Relaxed structures from a DFT study of interstitial H in amorphous In2O3

They can include metastable forms and reference structures, such as a clean host or a free molecule. Learned potentials proposed many of the starting structures, and made any amorphous part.

A periodic cell (1 H, 72 In and 108 O atoms, charge +1), relaxed in r2SCAN:
181
Lattice="13.4645 0 0 0 13.4645 0 0 0 13.4645" pbc="T T T"
O 0.575 4.312 0.116
O 8.396 1.691 0.246
O 2.902 1.979 0.219
In 7.103 0.027 0.261
In 0.786 0.509 0.317
In 7.78 5.128 0.318
In 13.408 6.625 0.291
In 10.393 1.047 0.451
In 4.879 3.079 0.492
In 10.389 7.723 0.631
O 4.242 7.879 0.631
O 5.608 11.928 0.635
In 3.936 13.332 0.592
In 8.896 10.646 0.728
O 11.492 5.94 0.793
O 12.488 8.52 0.8
In 3.279 6.026 0.928
In 6.373 7.799 0.949
O 2.057 12.475 0.999
O 12.317 0.392 1.136
H 2.618 2.158 1.13
O 11.39 2.931 1.135
O 9.924 12.512 1.241
O 8.499 6.979 1.336
O 6.005 5.731 1.468
O 13.054 11.014 1.692
O 10.153 9.452 1.849
O 2.046 9.232 1.882
O 3.404 4.128 1.958
O 1.24 6.061 2.035
O 8.824 4.389 2.148
O 1.022 1.828 2.161
In 1.224 3.956 2.201
O 7.205 0.438 2.335
O 6.013 2.999 2.266
In 10.983 4.642 2.286
O 3.977 0.825 2.49
In 8.124 2.472 2.454
In 11.708 12.33 2.496
O 5.899 9.008 2.631
In 5.931 11.099 2.602
In 1.67 11.191 2.609
O 8.014 11.084 2.719
O 9.976 1.368 2.795
In 12.295 1.83 2.815
In 12.492 9.217 2.8
In 3.874 8.796 2.941
O 3.765 6.655 3.15
O 3.844 10.982 3.101
In 5.167 4.94 3.188
In 8.871 13.016 3.253
O 12.767 3.842 3.352
In 8.477 6.29 3.351
In 5.645 1.245 3.673
In 2.359 1.229 3.82
O 12.58 0.137 3.914
O 10.47 5.879 3.861
In 1.814 6.931 3.871
In 9.295 9.771 3.923
O 10.417 11.691 4.03
O 13.457 7.835 4.112
O 0.145 10.701 4.239
O 1.927 12.69 4.154
O 5.901 12.483 4.275
O 6.853 5.663 4.436
O 8.191 8.094 4.355
O 11.128 8.962 4.37
O 7.351 2.24 4.517
O 1.812 3.095 4.548
O 2.657 8.803 4.792
In 3.868 12.128 4.884
O 4.86 3.887 4.958
In 11.614 7.114 5.13
O 4.142 0.829 5.214
In 0.036 3.861 5.412
In 0.104 12.55 5.415
O 8.556 13.192 5.393
O 1.607 5.562 5.463
O 5.62 9.977 5.592
In 6.857 4.045 5.736
In 6.711 8.166 5.739
In 0.631 9.355 5.757
In 6.901 11.667 5.928
In 3.112 4.103 5.969
O 8.614 10.534 6.011
In 10.241 12.1 6.124
O 11.957 2.686 6.21
O 12.437 5.445 6.201
In 8.391 1.546 6.355
O 8.89 3.557 6.389
O 1.189 0.555 6.501
O 4.979 7.328 6.565
In 3.868 9.183 6.604
In 10.704 4.364 6.734
O 10.053 6.54 6.752
O 12.835 7.987 6.778
O 3.427 11.496 6.795
O 11.961 13.1 6.81
O 6.521 2.3 7.15
In 4.77 1.122 7.194
O 0.532 11.063 7.217
In 1.17 6.536 7.283
O 1.931 8.531 7.343
O 3.577 2.761 7.438
O 10.809 10.722 7.548
In 13.06 1.473 7.586
O 6.869 5.171 7.629
O 7.673 8.35 7.632
O 6.18 12.743 7.593
O 2.964 5.423 7.828
O 0.734 3.407 7.959
In 1.95 12.71 7.98
O 8.963 0.643 8.144
In 8.461 6.525 8.1
In 9.063 9.819 8.146
In 4.958 6.081 8.242
In 11.601 7.086 8.207
O 4.61 9.628 8.529
In 12.293 11.716 8.584
O 3.785 0.146 8.783
O 10.956 5.033 8.774
In 4.652 11.637 8.776
In 6.824 3.356 8.944
O 0.003 6.376 8.997
In 1.243 9.601 9.037
In 2.741 3.635 9.096
O 0.261 13.357 9.11
O 10.274 8.316 9.24
O 12.05 2.145 9.37
In 12.915 4.224 9.441
In 7.404 13.198 9.403
O 5.084 4.307 9.59
O 2.421 11.282 9.553
O 8.524 11.306 9.554
In 10.121 1.42 9.736
O 12.816 9.992 9.802
O 8.758 3.2 9.899
O 6.382 1.616 10.117
O 8.326 6.226 10.119
O 11.183 12.879 10.069
O 4.935 6.847 10.158
O 2.321 8.254 10.206
In 4.406 8.786 10.398
O 5.723 12.312 10.54
O 1.406 4.635 10.56
O 3.146 2.423 10.726
In 9.882 4.94 10.72
O 6.473 9.296 10.768
In 12.812 0.566 10.92
In 4.531 0.85 10.856
In 1.125 6.731 10.875
O 8.692 0.484 11.019
In 11.428 8.769 10.976
O 11.886 4.58 11.231
In 9.652 11.971 11.192
In 7.855 7.926 11.412
In 5.354 5.293 11.479
In 2.134 11.601 11.606
O 12.807 7.385 11.722
In 7.924 2.479 11.789
O 11.12 1.576 11.993
O 3.964 10.133 12.029
O 9.829 7.868 12.095
O 3.26 13.192 12.057
O 0.41 1.923 12.213
In 2.039 3.411 12.21
O 10.894 10.538 12.234
In 6.109 10.803 12.176
O 0.164 12.527 12.229
O 1.131 9.969 12.365
O 9.145 4.193 12.506
O 6.721 6.595 12.534
O 6.424 3.771 12.593
O 8.039 11.89 12.669
In 12.268 3.325 12.764
O 3.794 4.651 12.771
O 1.882 6.949 12.919
O 5.448 1.135 13.043
In 12.818 10.639 13.111
In 2.633 8.937 13.304
O 7.355 9.385 13.392

A periodic cell (1 H, 72 In and 108 O atoms, charge +1), relaxed in HSE06:
181
Lattice="13.4645 0 0 0 13.4645 0 0 0 13.4645" pbc="T T T"
O 0.57 4.296 0.092
O 8.388 1.676 0.232
O 2.918 1.995 0.211
In 7.088 0.031 0.267
In 0.765 0.504 0.315
In 7.775 5.132 0.313
In 13.383 6.658 0.292
In 10.377 1.048 0.464
In 4.878 3.089 0.492
O 4.234 7.83 0.564
In 10.369 7.751 0.635
In 3.933 13.352 0.584
O 5.595 11.945 0.654
O 11.48 5.977 0.79
O 12.474 8.541 0.824
In 8.824 10.659 0.77
In 3.251 6.025 0.92
In 6.339 7.795 0.94
O 2.058 12.517 1.02
O 12.306 0.39 1.139
H 2.605 2.158 1.11
O 11.393 2.934 1.12
O 8.488 6.98 1.328
O 9.911 12.513 1.258
O 6.012 5.735 1.468
O 13.049 11.024 1.708
O 10.1 9.465 1.836
O 2.084 9.273 1.872
O 3.383 4.144 1.95
O 1.208 6.053 2.038
O 1.022 1.841 2.144
In 1.199 3.958 2.142
O 8.826 4.375 2.119
In 10.968 4.65 2.247
O 7.211 0.448 2.335
O 5.996 2.996 2.267
O 3.981 0.83 2.489
In 8.109 2.482 2.462
In 11.691 12.331 2.493
O 5.837 9.024 2.6
In 5.899 11.101 2.609
In 1.682 11.216 2.612
O 9.962 1.374 2.782
In 12.285 1.822 2.796
In 12.524 9.224 2.814
O 7.983 11.093 2.753
In 3.844 8.802 2.986
O 3.739 6.663 3.129
In 5.165 4.946 3.179
O 3.826 10.986 3.159
O 12.756 3.825 3.316
In 8.474 6.306 3.334
In 8.867 13.021 3.253
In 5.648 1.229 3.664
In 2.364 1.245 3.785
O 10.47 5.917 3.796
O 12.567 0.135 3.901
In 1.805 6.893 3.881
In 9.29 9.763 3.919
O 10.406 11.684 4.021
O 0.01 7.841 4.106
O 1.923 12.725 4.15
O 11.125 8.942 4.333
O 0.182 10.698 4.251
O 5.888 12.482 4.282
O 6.891 5.585 4.377
O 8.158 8.102 4.358
O 7.331 2.229 4.517
O 1.8 3.07 4.579
O 2.664 8.758 4.827
In 3.853 12.161 4.904
O 4.849 3.959 4.977
In 11.621 7.103 5.104
O 4.151 0.847 5.214
In 0.015 3.859 5.353
In 0.105 12.562 5.41
O 8.574 13.2 5.39
O 1.598 5.548 5.486
O 5.627 10 5.638
In 6.859 4.039 5.729
In 6.753 8.249 5.808
In 0.645 9.349 5.768
In 6.908 11.69 5.925
In 3.1 4.079 5.975
O 8.603 10.539 6.011
O 12.395 5.415 6.125
In 10.249 12.094 6.104
O 12.002 2.687 6.237
In 8.374 1.541 6.358
O 8.908 3.533 6.363
O 1.18 0.532 6.53
O 5.041 7.362 6.62
In 3.881 9.182 6.625
In 10.712 4.337 6.742
O 10.065 6.521 6.763
O 12.859 7.944 6.753
O 3.427 11.502 6.797
O 11.96 13.09 6.792
O 6.514 2.302 7.148
In 4.763 1.127 7.194
O 0.535 11.06 7.202
In 1.212 6.547 7.3
O 1.94 8.538 7.363
O 3.589 2.769 7.452
O 10.81 10.741 7.537
In 13.072 1.464 7.606
O 6.891 5.16 7.625
O 6.184 12.743 7.593
O 7.736 8.359 7.666
O 2.983 5.411 7.83
O 0.748 3.358 8.05
In 1.942 12.694 7.986
O 8.929 0.651 8.148
In 8.472 6.51 8.087
In 4.975 6.059 8.248
In 11.62 7.068 8.19
In 9.103 9.829 8.171
O 4.585 9.649 8.553
In 12.303 11.71 8.572
O 3.787 0.142 8.774
O 10.984 5.008 8.762
In 4.658 11.649 8.77
In 6.824 3.331 8.943
O 0.014 6.357 8.98
In 2.71 3.622 9.093
In 1.264 9.601 9.054
O 0.252 13.342 9.116
O 10.348 8.332 9.226
O 12.026 2.119 9.374
In 7.405 13.185 9.415
In 12.917 4.21 9.458
O 5.134 4.317 9.602
O 2.41 11.29 9.562
O 8.543 11.302 9.57
In 10.113 1.387 9.72
O 12.841 9.996 9.778
O 8.747 3.179 9.897
O 6.379 1.6 10.124
O 8.407 6.252 10.105
O 11.179 12.868 10.06
O 4.929 6.839 10.154
O 2.318 8.247 10.225
In 4.417 8.774 10.401
O 5.73 12.297 10.531
O 1.411 4.648 10.575
O 3.159 2.433 10.719
In 9.884 4.892 10.697
O 6.481 9.274 10.794
In 12.8 0.544 10.919
In 4.529 0.851 10.85
In 1.116 6.731 10.883
O 8.699 0.475 11.012
In 11.446 8.792 10.972
O 11.872 4.536 11.229
In 9.661 11.969 11.203
In 7.866 7.908 11.405
In 5.348 5.295 11.487
In 2.143 11.605 11.605
O 12.801 7.393 11.715
In 7.916 2.48 11.793
O 11.137 1.54 12.021
O 3.974 10.119 12.021
O 9.813 7.981 12.116
O 3.288 13.175 12.052
O 0.422 1.903 12.203
In 2.046 3.407 12.2
O 10.967 10.572 12.185
In 6.102 10.794 12.178
O 0.179 12.531 12.232
O 1.153 9.998 12.404
O 9.114 4.2 12.48
O 6.733 6.587 12.521
O 6.417 3.771 12.598
O 8.035 11.893 12.683
In 12.283 3.283 12.751
O 3.792 4.652 12.77
O 1.845 6.96 12.936
O 5.446 1.139 13.049
In 12.835 10.655 13.127
In 2.647 8.934 13.302
O 7.291 9.415 13.437

A periodic cell (1 H, 72 In and 108 O atoms, charge -1), relaxed in r2SCAN:
181
Lattice="13.4645 0 0 0 13.4645 0 0 0 13.4645" pbc="T T T"
O 0.523 4.245 0.002
O 2.708 1.971 0.208
In 7.123 0.008 0.311
O 8.49 1.635 0.27
In 7.732 5.084 0.34
In 13.402 6.435 0.322
In 10.519 0.985 0.363
O 11.435 5.535 0.45
In 4.688 3.02 0.52
In 0.817 0.712 0.584
In 3.845 13.433 0.636
In 10.387 7.569 0.716
O 4.163 7.889 0.67
In 8.856 10.609 0.73
O 5.572 11.961 0.673
O 12.282 13.245 0.668
In 3.255 5.998 0.953
In 6.299 7.783 0.969
O 1.961 12.482 1.013
O 11.435 2.703 1.215
O 12.37 8.007 1.164
O 8.467 6.93 1.307
O 9.787 12.576 1.31
O 5.986 5.732 1.516
O 13.005 10.823 1.71
O 10.111 9.425 1.835
O 3.415 4.101 1.993
O 1.239 5.878 2.043
O 1.976 9.146 1.965
In 1.253 3.743 2.112
O 8.842 4.329 2.142
In 10.995 4.579 2.237
O 5.97 2.955 2.273
O 7.192 0.446 2.371
In 11.633 12.204 2.421
O 0.761 1.735 2.479
In 8.105 2.442 2.5
O 3.875 0.773 2.589
In 1.629 11.142 2.592
In 5.888 11.061 2.596
O 5.858 8.974 2.663
O 7.968 11.043 2.739
In 12.522 9.102 2.88
In 3.838 8.735 2.986
O 9.929 1.383 3.1
O 3.812 10.917 3.114
In 5.139 4.867 3.217
O 3.723 6.6 3.182
O 12.74 3.944 3.318
In 8.446 6.263 3.316
In 8.827 12.979 3.287
In 12.028 1.9 3.454
O 10.521 6.172 3.509
In 5.581 1.225 3.675
O 12.569 13.417 3.783
In 1.763 6.819 3.868
In 9.286 9.687 3.872
In 2.255 1.204 3.99
O 10.358 11.627 4.008
O 1.914 12.608 4.143
O 13.435 7.725 4.216
O 6.909 5.461 4.35
O 0.186 10.58 4.268
O 5.874 12.472 4.273
O 8.134 8.048 4.354
O 11.147 9.018 4.447
O 7.281 2.174 4.564
O 1.803 3.153 4.582
O 2.667 8.716 4.855
In 3.851 12.104 4.876
O 4.821 3.918 5.066
In 11.456 7.113 5.201
O 4.11 0.813 5.274
In 13.46 4.05 5.397
In 0.084 12.422 5.359
O 8.538 13.091 5.442
O 12.025 2.454 5.636
O 1.543 5.601 5.587
O 5.612 10.026 5.641
In 6.856 3.999 5.767
In 0.67 9.239 5.783
In 6.893 8.374 5.934
In 6.894 11.685 5.948
O 8.531 10.395 6.05
In 3.044 4.069 6.059
In 10.23 11.951 6.084
O 11.992 5.31 6.179
O 1.205 0.518 6.322
In 8.329 1.463 6.357
O 8.935 3.442 6.392
O 5.127 7.393 6.577
In 3.901 9.165 6.622
O 11.932 13.048 6.695
O 10.042 7.37 6.808
O 3.422 11.511 6.808
O 12.982 7.833 6.853
In 10.811 3.841 7.053
In 4.741 1.134 7.236
O 6.488 2.299 7.186
O 0.534 11.059 7.224
In 13.04 1.473 7.312
In 1.282 6.554 7.447
O 2.002 8.549 7.43
O 3.463 2.72 7.553
O 0.481 3.498 7.559
O 6.979 5.159 7.626
O 10.847 10.694 7.563
O 6.178 12.754 7.612
O 3.128 5.462 7.834
O 7.622 8.309 7.905
In 1.945 12.77 7.935
In 8.616 6.47 8.106
O 8.912 0.65 8.176
In 9.19 9.665 8.203
In 5.144 6.198 8.254
In 11.606 7.101 8.255
O 11.568 2.498 8.583
O 10.395 5.299 8.609
O 4.597 9.625 8.571
In 12.292 11.79 8.567
O 3.778 0.149 8.811
In 4.636 11.644 8.774
O 0.193 0.066 8.911
In 6.924 3.329 8.95
O 13.426 6.223 9.042
In 1.232 9.69 9.03
In 3.187 3.797 9.274
O 10.436 8.378 9.446
In 7.444 13.142 9.419
In 13.212 4.038 9.5
O 2.418 11.356 9.533
O 5.261 4.38 9.607
O 8.628 11.278 9.552
In 10.132 1.452 9.732
O 12.855 10.144 9.858
O 8.763 3.199 9.957
O 11.261 13.012 10.066
O 6.455 1.603 10.151
O 8.258 6.326 10.188
O 4.787 6.817 10.198
O 2.237 8.366 10.295
In 4.367 8.783 10.444
O 1.729 4.788 10.495
O 5.77 12.282 10.523
In 9.8 4.997 10.694
O 0.398 2.529 10.794
O 3.426 2.484 10.829
O 6.412 9.299 10.85
In 12.948 0.706 10.872
In 4.642 0.816 10.928
In 1.124 6.759 10.912
O 8.743 0.472 11.045
O 11.809 4.58 10.989
In 11.543 8.903 11.155
In 9.698 12 11.188
In 7.865 7.985 11.482
In 5.35 5.315 11.559
In 2.227 11.58 11.611
In 7.915 2.462 11.846
O 12.816 7.387 11.797
O 11.193 1.71 11.874
O 0.483 12.793 12.004
In 1.972 3.284 12.126
O 3.9 10.093 12.082
O 3.496 13.047 12.087
In 6.041 10.824 12.237
O 9.819 8.129 12.252
O 11.021 10.746 12.268
O 9.16 4.188 12.518
O 1.032 10.146 12.538
O 6.404 3.753 12.648
O 6.704 6.614 12.571
O 8.031 11.868 12.674
In 12.019 3.574 12.782
O 3.767 4.661 12.796
H 0.038 1.887 13.009
O 1.845 6.945 12.964
O 5.477 1.15 13.109
In 12.876 11.336 13.101
In 2.494 8.937 13.36
O 7.254 9.403 13.458

A periodic cell (1 H, 72 In and 108 O atoms, charge -1), relaxed in HSE06:
181
Lattice="13.4645 0 0 0 13.4645 0 0 0 13.4645" pbc="T T T"
O 7.213 9.419 0.023
O 2.723 1.986 0.199
In 7.107 0.024 0.323
O 8.49 1.619 0.253
In 7.747 5.092 0.34
In 13.376 6.446 0.319
In 10.52 0.987 0.36
In 4.684 3.035 0.522
O 11.44 5.534 0.453
In 0.799 0.714 0.596
O 4.162 7.829 0.58
In 3.838 13.459 0.626
In 10.373 7.612 0.696
O 5.566 11.979 0.687
O 12.278 13.234 0.665
In 8.786 10.631 0.77
In 3.219 5.995 0.939
In 6.267 7.782 0.954
O 1.963 12.516 1.033
O 11.421 2.703 1.197
O 12.343 7.997 1.189
O 8.493 6.927 1.302
O 9.79 12.591 1.332
O 6.032 5.75 1.54
O 13.004 10.824 1.719
O 10.067 9.449 1.812
O 2.025 9.189 1.942
O 3.401 4.12 1.986
O 1.212 5.867 2.045
In 1.224 3.746 2.062
O 8.845 4.315 2.119
In 10.989 4.573 2.227
O 5.956 2.959 2.279
O 7.207 0.464 2.378
In 11.629 12.201 2.414
O 0.786 1.755 2.465
In 8.093 2.459 2.526
O 3.893 0.781 2.582
O 5.795 8.997 2.617
In 5.859 11.073 2.602
In 1.643 11.166 2.593
O 7.941 11.062 2.764
In 12.556 9.102 2.886
In 3.812 8.749 3.031
O 9.912 1.404 3.132
In 5.147 4.879 3.208
O 3.703 6.617 3.153
O 3.798 10.929 3.166
O 12.722 3.908 3.32
In 8.448 6.275 3.306
In 8.833 12.99 3.292
In 11.993 1.895 3.493
O 10.505 6.12 3.535
In 5.589 1.213 3.67
O 12.564 13.42 3.764
In 2.277 1.225 3.941
In 1.763 6.777 3.878
In 9.289 9.686 3.863
O 10.356 11.621 4.006
O 1.911 12.647 4.136
O 0 7.73 4.207
O 6.945 5.418 4.323
O 8.108 8.066 4.338
O 0.221 10.581 4.279
O 5.858 12.473 4.282
O 11.142 8.974 4.396
O 7.257 2.176 4.576
O 1.807 3.122 4.631
O 2.681 8.687 4.886
In 3.834 12.136 4.895
O 4.822 4.002 5.082
In 11.47 7.084 5.18
O 4.118 0.833 5.272
In 0.088 12.432 5.348
In 0.003 4.014 5.406
O 8.542 13.102 5.442
O 12.029 2.434 5.646
O 1.546 5.58 5.598
O 5.626 10.029 5.674
In 6.858 4.007 5.773
In 0.69 9.235 5.79
In 6.893 11.696 5.944
In 6.93 8.415 5.959
O 8.525 10.411 6.04
In 3.051 4.061 6.069
In 10.224 11.952 6.075
O 12.002 5.277 6.154
O 1.187 0.488 6.36
In 8.304 1.462 6.367
O 8.937 3.42 6.393
O 5.175 7.422 6.622
In 3.92 9.162 6.641
O 11.934 13.025 6.674
O 10.065 7.3 6.779
O 12.996 7.811 6.828
O 3.421 11.513 6.807
In 10.812 3.832 7.042
In 4.725 1.141 7.236
O 6.471 2.305 7.193
O 0.537 11.043 7.22
In 13.028 1.452 7.327
In 1.293 6.554 7.444
O 2.01 8.544 7.44
O 3.482 2.741 7.57
O 0.448 3.469 7.576
O 6.991 5.155 7.639
O 10.816 10.73 7.578
O 6.178 12.747 7.614
O 3.136 5.465 7.84
O 7.688 8.319 7.901
In 1.931 12.751 7.944
In 8.636 6.464 8.098
O 8.871 0.647 8.182
In 11.617 7.081 8.225
In 5.153 6.186 8.258
In 9.199 9.694 8.25
O 11.534 2.471 8.565
O 10.405 5.284 8.598
O 4.577 9.647 8.592
In 12.301 11.777 8.56
O 3.772 0.143 8.795
In 4.636 11.657 8.768
O 0.177 0.044 8.917
In 6.908 3.313 8.96
O 13.435 6.215 9.027
In 1.255 9.682 9.039
In 3.198 3.811 9.287
O 10.48 8.38 9.411
In 7.435 13.136 9.435
In 13.216 4.027 9.504
O 2.409 11.357 9.541
O 5.268 4.383 9.625
O 8.625 11.277 9.589
In 10.116 1.43 9.711
O 12.874 10.128 9.827
O 8.743 3.184 9.957
O 11.254 13.014 10.054
O 6.446 1.597 10.168
O 8.311 6.345 10.178
O 4.829 6.822 10.196
O 2.245 8.346 10.301
In 4.382 8.777 10.447
O 1.724 4.784 10.499
O 5.766 12.279 10.519
In 9.801 4.969 10.668
O 0.394 2.511 10.782
O 3.414 2.477 10.815
In 12.94 0.693 10.874
In 4.636 0.823 10.933
In 1.113 6.755 10.914
O 6.423 9.289 10.873
O 8.748 0.465 11.036
O 11.803 4.556 10.98
In 11.551 8.908 11.127
In 9.708 12.008 11.199
In 7.872 7.97 11.475
In 5.354 5.323 11.575
In 2.232 11.589 11.608
O 12.812 7.398 11.788
O 11.205 1.698 11.888
In 7.92 2.472 11.855
O 0.479 12.783 11.996
In 1.96 3.26 12.113
O 3.912 10.091 12.068
O 3.502 13.046 12.085
O 9.813 8.173 12.239
In 6.041 10.823 12.239
O 11.076 10.76 12.211
O 9.15 4.197 12.496
O 6.724 6.608 12.569
O 1.065 10.168 12.562
O 6.41 3.763 12.657
O 8.027 11.881 12.697
In 12.003 3.577 12.78
O 3.774 4.666 12.793
H 0.074 1.878 12.984
O 1.804 6.951 12.975
O 5.47 1.159 13.117
In 12.89 11.335 13.103
In 2.515 8.932 13.347
O 0.514 4.233 13.451

A periodic cell (72 In and 108 O atoms), relaxed in r2SCAN:
180
Lattice="13.4645 0 0 0 13.4645 0 0 0 13.4645" pbc="T T T"
O 2.421 1.919 0.145
O 8.466 1.66 0.224
In 7.094 0.048 0.27
In 7.78 5.107 0.284
In 13.404 6.44 0.283
In 10.501 1.037 0.394
O 11.43 5.58 0.391
In 4.806 3.102 0.491
In 0.836 0.639 0.594
O 4.163 7.882 0.601
O 5.572 11.994 0.635
In 3.845 13.445 0.615
In 10.4 7.591 0.661
In 8.866 10.619 0.679
O 12.336 13.36 0.658
In 3.268 5.994 0.899
In 6.303 7.784 0.909
O 2.015 12.415 0.981
O 11.514 2.746 1.119
O 12.391 8.035 1.11
O 8.47 6.945 1.265
O 9.851 12.572 1.255
O 5.958 5.707 1.416
O 13.011 10.86 1.664
O 10.118 9.432 1.79
O 3.434 4.067 1.899
O 1.982 9.126 1.915
In 1.26 3.715 2.03
O 1.259 5.859 1.984
O 8.881 4.341 2.082
In 11.036 4.595 2.173
O 7.213 0.47 2.328
O 6.011 2.982 2.258
O 0.734 1.72 2.45
In 11.661 12.237 2.399
O 3.868 0.854 2.528
In 8.123 2.47 2.475
In 5.897 11.054 2.545
O 5.862 8.966 2.608
In 1.655 11.116 2.574
O 7.977 11.058 2.679
In 12.518 9.118 2.831
In 3.846 8.723 2.939
O 9.981 1.385 2.954
O 3.725 6.584 3.125
O 3.827 10.904 3.084
In 5.163 4.891 3.171
In 8.842 12.985 3.224
O 12.759 3.953 3.281
In 8.487 6.28 3.278
In 12.068 1.914 3.422
O 10.556 6.179 3.461
In 5.591 1.233 3.63
In 1.759 6.814 3.809
In 9.296 9.7 3.826
O 12.569 13.427 3.787
In 2.266 1.209 3.974
O 10.366 11.638 3.962
O 1.934 12.612 4.105
O 13.441 7.731 4.162
O 0.2 10.585 4.224
O 5.881 12.484 4.209
O 6.942 5.458 4.281
O 8.137 8.064 4.306
O 11.156 9.031 4.404
O 7.303 2.181 4.52
O 1.811 3.156 4.547
O 2.673 8.707 4.808
In 3.87 12.092 4.845
O 4.841 3.933 5.008
O 4.125 0.812 5.224
In 11.474 7.123 5.159
In 0.107 12.422 5.334
In 0.011 4.061 5.359
O 8.556 13.113 5.377
O 1.552 5.607 5.544
O 12.041 2.472 5.608
O 5.604 10.058 5.598
In 6.873 4.012 5.717
In 0.677 9.238 5.735
In 6.903 8.416 5.886
In 6.906 11.711 5.892
In 3.069 4.093 6.002
O 8.529 10.411 5.995
In 10.239 11.968 6.036
O 12.018 5.32 6.155
O 1.217 0.529 6.291
In 8.334 1.473 6.316
O 8.95 3.449 6.345
O 5.142 7.411 6.525
In 3.902 9.168 6.579
O 11.944 13.061 6.671
O 10.048 7.384 6.755
O 12.983 7.843 6.804
O 3.42 11.523 6.779
In 10.821 3.856 7.016
O 6.495 2.309 7.136
In 4.749 1.142 7.184
O 0.541 11.082 7.189
In 13.046 1.482 7.274
In 1.279 6.567 7.402
O 2 8.566 7.392
O 3.485 2.739 7.49
O 10.846 10.706 7.512
O 0.497 3.481 7.587
O 6.971 5.168 7.579
O 6.18 12.765 7.562
O 3.132 5.481 7.788
O 7.625 8.335 7.858
In 1.953 12.788 7.907
In 8.606 6.489 8.035
O 8.91 0.635 8.121
In 5.146 6.219 8.205
In 11.606 7.108 8.209
In 9.195 9.683 8.166
O 10.374 5.316 8.544
O 4.578 9.631 8.534
In 12.294 11.796 8.514
O 11.578 2.506 8.567
In 4.642 11.649 8.726
O 3.79 0.163 8.767
O 0.209 0.108 8.899
In 6.909 3.337 8.903
O 13.426 6.235 8.997
In 1.247 9.713 8.999
In 3.182 3.812 9.209
O 10.451 8.397 9.403
In 7.436 13.144 9.374
In 13.208 4.026 9.502
O 8.63 11.287 9.526
O 2.413 11.388 9.518
O 5.248 4.385 9.571
In 10.117 1.453 9.66
O 12.87 10.185 9.829
O 8.76 3.211 9.891
O 11.253 13.015 10.01
O 6.441 1.618 10.117
O 8.242 6.361 10.124
O 4.786 6.83 10.152
O 2.234 8.378 10.269
O 1.689 4.768 10.438
In 4.364 8.796 10.411
O 5.764 12.297 10.479
In 9.775 5.029 10.617
O 3.325 2.453 10.74
In 12.902 0.695 10.822
O 6.404 9.323 10.805
In 4.614 0.838 10.851
O 11.787 4.659 10.912
In 1.102 6.771 10.853
O 8.737 0.492 10.984
O 0.202 2.583 11.078
In 11.551 8.935 11.109
In 9.689 12.026 11.161
In 7.872 8.022 11.422
In 5.381 5.342 11.503
In 2.249 11.614 11.598
In 7.954 2.478 11.786
O 12.819 7.419 11.761
O 11.172 1.68 11.884
O 3.896 10.109 12.05
In 1.982 3.339 12.093
O 0.515 12.923 12.07
O 3.527 13.071 12.06
O 9.815 8.196 12.213
In 6.039 10.845 12.197
O 11.043 10.793 12.229
O 9.201 4.198 12.455
O 6.735 6.632 12.517
O 1.03 10.185 12.482
O 6.451 3.782 12.585
O 8.028 11.905 12.648
In 11.991 3.599 12.662
O 3.787 4.632 12.727
O 1.844 6.926 12.905
O 5.412 1.218 13.119
In 12.883 11.366 13.067
In 2.482 8.936 13.304
O 0.49 4.201 13.447
O 7.246 9.429 13.417
